Relaxed crystal structures

Mg3N2 (Ia-3), relaxed in HSE06:
{"group": "Ia-3", "cell": {"a": 9.919}, "sites": [["Mg", "48e", 0.0978, 0.139, 0.6323], ["N", "8a", 0, 0, 0], ["N", "24d", 0.2808, 0, 0.25]]}

Mg2BeP2 (P3m1), relaxed in HSE06:
{"group": "P3m1", "cell": {"a": 3.813, "c": 7.042}, "sites": [["Mg", "1a", 0, 0, 0], ["Mg", "1b", "1/3", "2/3", 0.6536], ["Be", "1c", "2/3", "1/3", 0.2747], ["P", "1b", "1/3", "2/3", 0.2874], ["P", "1c", "2/3", "1/3", 0.8219]]}

Mg2BeP2 (P63/mmc), relaxed in HSE06:
{"group": "P6_3/mmc", "cell": {"a": 3.842, "c": 14.935}, "sites": [["Mg", "4f", "1/3", "2/3", 0.0801], ["Be", "2b", 0, 0, 0.25], ["P", "2a", 0, 0, 0], ["P", "2c", "1/3", "2/3", 0.25]]}

BaMg2P2 (P-3m1), relaxed in HSE06:
{"group": "P-3m1", "cell": {"a": 4.365, "c": 7.574}, "sites": [["Ba", "1a", 0, 0, 0], ["Mg", "2d", "1/3", "2/3", 0.6229], ["P", "2d", "1/3", "2/3", 0.2765]]}

NaCa3Mg8P7S (P3m1), relaxed in HSE06:
{"group": "P3m1", "cell": {"a": 4.237, "c": 27.91}, "sites": [["Na", "1a", 0, 0, -0.0093], ["S", "1b", "1/3", "2/3", 0.079], ["Mg", "1c", "2/3", "1/3", 0.098], ["Mg", "1b", "1/3", "2/3", 0.1698], ["P", "1c", "2/3", "1/3", 0.1929], ["Ca", "1a", 0, 0, 0.2594], ["P", "1b", "1/3", "2/3", 0.3195], ["Mg", "1c", "2/3", "1/3", 0.3493], ["Mg", "1b", "1/3", "2/3", 0.4168], ["P", "1c", "2/3", "1/3", 0.4422], ["Ca", "1a", 0, 0, 0.5082], ["P", "1b", "1/3", "2/3", 0.5683], ["Mg", "1c", "2/3", "1/3", 0.5982], ["Mg", "1b", "1/3", "2/3", 0.6656], ["P", "1c", "2/3", "1/3", 0.6911], ["Ca", "1a", 0, 0, 0.7571], ["P", "1b", "1/3", "2/3", 0.8171], ["Mg", "1c", "2/3", "1/3", 0.8472], ["Mg", "1b", "1/3", "2/3", 0.9144], ["P", "1c", "2/3", "1/3", 0.9401]]}

Li2Ca7Mg12P12S2 (P3m1), relaxed in HSE06:
{"group": "P3m1", "cell": {"a": 4.211, "c": 48.202}, "sites": [["Ca", "1a", 0, 0, 0], ["S", "1b", "1/3", "2/3", 0.0334], ["Li", "1c", "2/3", "1/3", 0.0501], ["Mg", "1b", "1/3", "2/3", 0.0868], ["P", "1c", "2/3", "1/3", 0.1026], ["Ca", "1a", 0, 0, 0.139], ["S", "1b", "1/3", "2/3", 0.1723], ["Li", "1c", "2/3", "1/3", 0.1891], ["Mg", "1b", "1/3", "2/3", 0.2258], ["P", "1c", "2/3", "1/3", 0.2415], ["Ca", "1a", 0, 0, 0.2778], ["P", "1b", "1/3", "2/3", 0.3151], ["Mg", "1c", "2/3", "1/3", 0.3308], ["Mg", "1b", "1/3", "2/3", 0.3696], ["P", "1c", "2/3", "1/3", 0.3862], ["Ca", "1a", 0, 0, 0.4222], ["P", "1b", "1/3", "2/3", 0.4594], ["Mg", "1c", "2/3", "1/3", 0.4751], ["Mg", "1b", "1/3", "2/3", 0.514], ["P", "1c", "2/3", "1/3", 0.5306], ["Ca", "1a", 0, 0, 0.5666], ["P", "1b", "1/3", "2/3", 0.6038], ["Mg", "1c", "2/3", "1/3", 0.6195], ["Mg", "1b", "1/3", "2/3", 0.6584], ["P", "1c", "2/3", "1/3", 0.675], ["Ca", "1a", 0, 0, 0.711], ["P", "1b", "1/3", "2/3", 0.7483], ["Mg", "1c", "2/3", "1/3", 0.764], ["Mg", "1b", "1/3", "2/3", 0.8028], ["P", "1c", "2/3", "1/3", 0.8195], ["Ca", "1a", 0, 0, 0.8554], ["P", "1b", "1/3", "2/3", 0.8927], ["Mg", "1c", "2/3", "1/3", 0.9084], ["Mg", "1b", "1/3", "2/3", 0.9472], ["P", "1c", "2/3", "1/3", 0.9639]]}

LiCa3Mg5P5S (P3m1), relaxed in HSE06:
{"group": "P3m1", "cell": {"a": 4.207, "c": 61.896}, "sites": [["Ca", "1a", 0, 0, 0], ["S", "1b", "1/3", "2/3", 0.0261], ["Li", "1c", "2/3", "1/3", 0.0391], ["Mg", "1b", "1/3", "2/3", 0.0676], ["P", "1c", "2/3", "1/3", 0.08], ["Ca", "1a", 0, 0, 0.1083], ["S", "1b", "1/3", "2/3", 0.1344], ["Li", "1c", "2/3", "1/3", 0.1474], ["Mg", "1b", "1/3", "2/3", 0.1759], ["P", "1c", "2/3", "1/3", 0.1883], ["Ca", "1a", 0, 0, 0.2166], ["S", "1b", "1/3", "2/3", 0.2427], ["Li", "1c", "2/3", "1/3", 0.2557], ["Mg", "1b", "1/3", "2/3", 0.2842], ["P", "1c", "2/3", "1/3", 0.2966], ["Ca", "1a", 0, 0, 0.3248], ["P", "1b", "1/3", "2/3", 0.3539], ["Mg", "1c", "2/3", "1/3", 0.366], ["Mg", "1b", "1/3", "2/3", 0.3963], ["P", "1c", "2/3", "1/3", 0.4094], ["Ca", "1a", 0, 0, 0.4373], ["P", "1b", "1/3", "2/3", 0.4664], ["Mg", "1c", "2/3", "1/3", 0.4786], ["Mg", "1b", "1/3", "2/3", 0.5088], ["P", "1c", "2/3", "1/3", 0.5219], ["Ca", "1a", 0, 0, 0.5498], ["P", "1b", "1/3", "2/3", 0.5789], ["Mg", "1c", "2/3", "1/3", 0.5911], ["Mg", "1b", "1/3", "2/3", 0.6214], ["P", "1c", "2/3", "1/3", 0.6344], ["Ca", "1a", 0, 0, 0.6624], ["P", "1b", "1/3", "2/3", 0.6914], ["Mg", "1c", "2/3", "1/3", 0.7036], ["Mg", "1b", "1/3", "2/3", 0.7339], ["P", "1c", "2/3", "1/3", 0.7469], ["Ca", "1a", 0, 0, 0.7749], ["P", "1b", "1/3", "2/3", 0.804], ["Mg", "1c", "2/3", "1/3", 0.8161], ["Mg", "1b", "1/3", "2/3", 0.8464], ["P", "1c", "2/3", "1/3", 0.8594], ["Ca", "1a", 0, 0, 0.8874], ["P", "1b", "1/3", "2/3", 0.9165], ["Mg", "1c", "2/3", "1/3", 0.9287], ["Mg", "1b", "1/3", "2/3", 0.9589], ["P", "1c", "2/3", "1/3", 0.972]]}

LiCa5Mg9P9S (P3m1), relaxed in HSE06:
{"group": "P3m1", "cell": {"a": 4.218, "c": 69.022}, "sites": [["Ca", "1a", 0, 0, 0], ["S", "1b", "1/3", "2/3", 0.0231], ["Li", "1c", "2/3", "1/3", 0.0349], ["Mg", "1b", "1/3", "2/3", 0.0606], ["P", "1c", "2/3", "1/3", 0.0714], ["Ca", "1a", 0, 0, 0.097], ["S", "1b", "1/3", "2/3", 0.1201], ["Li", "1c", "2/3", "1/3", 0.1319], ["Mg", "1b", "1/3", "2/3", 0.1575], ["P", "1c", "2/3", "1/3", 0.1684], ["Ca", "1a", 0, 0, 0.1938], ["P", "1b", "1/3", "2/3", 0.2197], ["Mg", "1c", "2/3", "1/3", 0.2307], ["Mg", "1b", "1/3", "2/3", 0.2579], ["P", "1c", "2/3", "1/3", 0.2694], ["Ca", "1a", 0, 0, 0.2946], ["P", "1b", "1/3", "2/3", 0.3205], ["Mg", "1c", "2/3", "1/3", 0.3315], ["Mg", "1b", "1/3", "2/3", 0.3586], ["P", "1c", "2/3", "1/3", 0.3701], ["Ca", "1a", 0, 0, 0.3954], ["P", "1b", "1/3", "2/3", 0.4212], ["Mg", "1c", "2/3", "1/3", 0.4323], ["Mg", "1b", "1/3", "2/3", 0.4594], ["P", "1c", "2/3", "1/3", 0.4709], ["Ca", "1a", 0, 0, 0.4961], ["P", "1b", "1/3", "2/3", 0.522], ["Mg", "1c", "2/3", "1/3", 0.533], ["Mg", "1b", "1/3", "2/3", 0.5601], ["P", "1c", "2/3", "1/3", 0.5717], ["Ca", "1a", 0, 0, 0.5969], ["P", "1b", "1/3", "2/3", 0.6227], ["Mg", "1c", "2/3", "1/3", 0.6338], ["Mg", "1b", "1/3", "2/3", 0.6609], ["P", "1c", "2/3", "1/3", 0.6724], ["Ca", "1a", 0, 0, 0.6976], ["P", "1b", "1/3", "2/3", 0.7235], ["Mg", "1c", "2/3", "1/3", 0.7345], ["Mg", "1b", "1/3", "2/3", 0.7616], ["P", "1c", "2/3", "1/3", 0.7732], ["Ca", "1a", 0, 0, 0.7984], ["P", "1b", "1/3", "2/3", 0.8242], ["Mg", "1c", "2/3", "1/3", 0.8353], ["Mg", "1b", "1/3", "2/3", 0.8624], ["P", "1c", "2/3", "1/3", 0.8739], ["Ca", "1a", 0, 0, 0.8991], ["P", "1b", "1/3", "2/3", 0.925], ["Mg", "1c", "2/3", "1/3", 0.936], ["Mg", "1b", "1/3", "2/3", 0.9631], ["P", "1c", "2/3", "1/3", 0.9747]]}

LiCa3Mg5P5S (P3m1), relaxed in HSEsol:
{"group": "P3m1", "cell": {"a": 4.185, "c": 61.343}, "sites": [["Ca", "1a", 0, 0, 0], ["S", "1b", "1/3", "2/3", 0.0259], ["Li", "1c", "2/3", "1/3", 0.0389], ["Mg", "1b", "1/3", "2/3", 0.0676], ["P", "1c", "2/3", "1/3", 0.0801], ["Ca", "1a", 0, 0, 0.1082], ["S", "1b", "1/3", "2/3", 0.1341], ["Li", "1c", "2/3", "1/3", 0.1471], ["Mg", "1b", "1/3", "2/3", 0.1759], ["P", "1c", "2/3", "1/3", 0.1883], ["Ca", "1a", 0, 0, 0.2165], ["S", "1b", "1/3", "2/3", 0.2424], ["Li", "1c", "2/3", "1/3", 0.2553], ["Mg", "1b", "1/3", "2/3", 0.2841], ["P", "1c", "2/3", "1/3", 0.2966], ["Ca", "1a", 0, 0, 0.3246], ["P", "1b", "1/3", "2/3", 0.3535], ["Mg", "1c", "2/3", "1/3", 0.3658], ["Mg", "1b", "1/3", "2/3", 0.3962], ["P", "1c", "2/3", "1/3", 0.4093], ["Ca", "1a", 0, 0, 0.4371], ["P", "1b", "1/3", "2/3", 0.466], ["Mg", "1c", "2/3", "1/3", 0.4783], ["Mg", "1b", "1/3", "2/3", 0.5087], ["P", "1c", "2/3", "1/3", 0.5219], ["Ca", "1a", 0, 0, 0.5497], ["P", "1b", "1/3", "2/3", 0.5786], ["Mg", "1c", "2/3", "1/3", 0.5909], ["Mg", "1b", "1/3", "2/3", 0.6212], ["P", "1c", "2/3", "1/3", 0.6344], ["Ca", "1a", 0, 0, 0.6622], ["P", "1b", "1/3", "2/3", 0.6911], ["Mg", "1c", "2/3", "1/3", 0.7034], ["Mg", "1b", "1/3", "2/3", 0.7338], ["P", "1c", "2/3", "1/3", 0.7469], ["Ca", "1a", 0, 0, 0.7747], ["P", "1b", "1/3", "2/3", 0.8037], ["Mg", "1c", "2/3", "1/3", 0.816], ["Mg", "1b", "1/3", "2/3", 0.8463], ["P", "1c", "2/3", "1/3", 0.8595], ["Ca", "1a", 0, 0, 0.8873], ["P", "1b", "1/3", "2/3", 0.9162], ["Mg", "1c", "2/3", "1/3", 0.9285], ["Mg", "1b", "1/3", "2/3", 0.9589], ["P", "1c", "2/3", "1/3", 0.9721]]}

LiCa3Mg5P5S (P3m1), relaxed in HSE06:
{"group": "P3m1", "cell": {"a": 4.208, "c": 20.6}, "sites": [["Ca", "1a", 0, 0, 0], ["P", "1b", "1/3", "2/3", 0.0844], ["Mg", "1c", "2/3", "1/3", 0.1223], ["Li", "1b", "1/3", "2/3", 0.2062], ["P", "1c", "2/3", "1/3", 0.2533], ["Mg", "1a", 0, 0, 0.2914], ["Mg", "1c", "2/3", "1/3", 0.383], ["P", "1a", 0, 0, 0.4192], ["Ca", "1b", "1/3", "2/3", 0.5072], ["S", "1c", "2/3", "1/3", 0.5822], ["Ca", "1a", 0, 0, 0.6616], ["P", "1b", "1/3", "2/3", 0.7459], ["Mg", "1c", "2/3", "1/3", 0.7851], ["Mg", "1b", "1/3", "2/3", 0.876], ["P", "1c", "2/3", "1/3", 0.9125]]}
